Relaxed structures: Fm-3m SrO(100) on R-3m Bi2GeTe4(0001)

6 cells of SrO(100) on 5 of Bi2GeTe4(0001), with [01-1] along [10-10]; the film is strained by +3.1% and −0.8% in the plane and −0.4% along its normal. The learned potential PET-MAD placed the film on the substrate, for up to three pairs of terminations. DFT then relaxed up to 6 Å on each side of the interface, with the rest of the substrate held and the rest of the film rigid, and the same atoms of each slab alone.

The strained slab of Fm-3m SrO(100) alone (42 O and 42 Sr atoms), relaxed in r2SCAN+rVV10:
84
Lattice="0 7.5043 0 -10.8315 -3.7521 0 0 0 28.8" pbc="T T F"
O -9.204 -1.64 6.808
O -5.593 -1.64 6.808
Sr -7.398 0.239 6.752
Sr -3.788 0.239 6.752
Sr -0.177 0.239 6.752
O -9.204 2.112 6.808
O -5.593 2.112 6.808
O -1.983 2.112 6.808
Sr -7.398 3.991 6.752
Sr -3.788 3.991 6.752
Sr -0.177 3.991 6.752
O -1.983 5.865 6.808
Sr -9.203 -1.637 9.281
Sr -5.593 -1.637 9.281
O -7.398 0.239 9.255
O -3.788 0.239 9.255
O -0.177 0.239 9.255
Sr -9.203 2.115 9.281
Sr -5.593 2.115 9.281
Sr -1.982 2.115 9.281
O -7.398 3.991 9.255
O -3.788 3.991 9.255
O -0.177 3.991 9.255
Sr -1.982 5.867 9.281
O -9.203 -1.637 11.836
O -5.592 -1.637 11.836
Sr -7.397 0.239 11.836
Sr -3.787 0.239 11.836
Sr -0.176 0.239 11.836
O -9.203 2.115 11.836
O -5.592 2.115 11.836
O -1.982 2.115 11.836
Sr -7.397 3.991 11.836
Sr -3.787 3.991 11.836
Sr -0.176 3.991 11.836
O -1.982 5.867 11.836
Sr -9.203 -1.637 14.4
Sr -5.592 -1.637 14.4
O -7.397 0.239 14.4
O -3.787 0.239 14.4
O -0.176 0.239 14.4
Sr -9.203 2.115 14.4
Sr -5.592 2.115 14.4
Sr -1.982 2.115 14.4
O -7.397 3.991 14.4
O -3.787 3.991 14.4
O -0.176 3.991 14.4
Sr -1.982 5.867 14.4
O -9.203 -1.637 16.965
O -5.592 -1.637 16.965
Sr -7.397 0.239 16.965
Sr -3.787 0.239 16.965
Sr -0.176 0.239 16.965
O -9.203 2.115 16.965
O -5.592 2.115 16.965
O -1.982 2.115 16.965
Sr -7.397 3.991 16.965
Sr -3.787 3.991 16.965
Sr -0.176 3.991 16.965
O -1.982 5.867 16.965
Sr -9.201 -1.635 19.53
Sr -5.591 -1.635 19.53
O -7.4 0.239 19.531
O -3.789 0.239 19.531
O -0.179 0.239 19.531
Sr -9.201 2.117 19.53
Sr -5.591 2.117 19.53
Sr -1.98 2.117 19.53
O -7.4 3.991 19.531
O -3.789 3.991 19.531
O -0.179 3.991 19.531
Sr -1.98 5.869 19.53
O -9.205 -1.643 21.996
O -5.594 -1.643 21.996
O -9.205 2.109 21.996
O -5.594 2.109 21.996
O -1.984 2.109 21.996
O -1.984 5.861 21.996
Sr -7.399 0.239 22.06
Sr -3.788 0.239 22.06
Sr -0.177 0.239 22.06
Sr -7.399 3.991 22.06
Sr -3.788 3.991 22.06
Sr -0.177 3.991 22.06
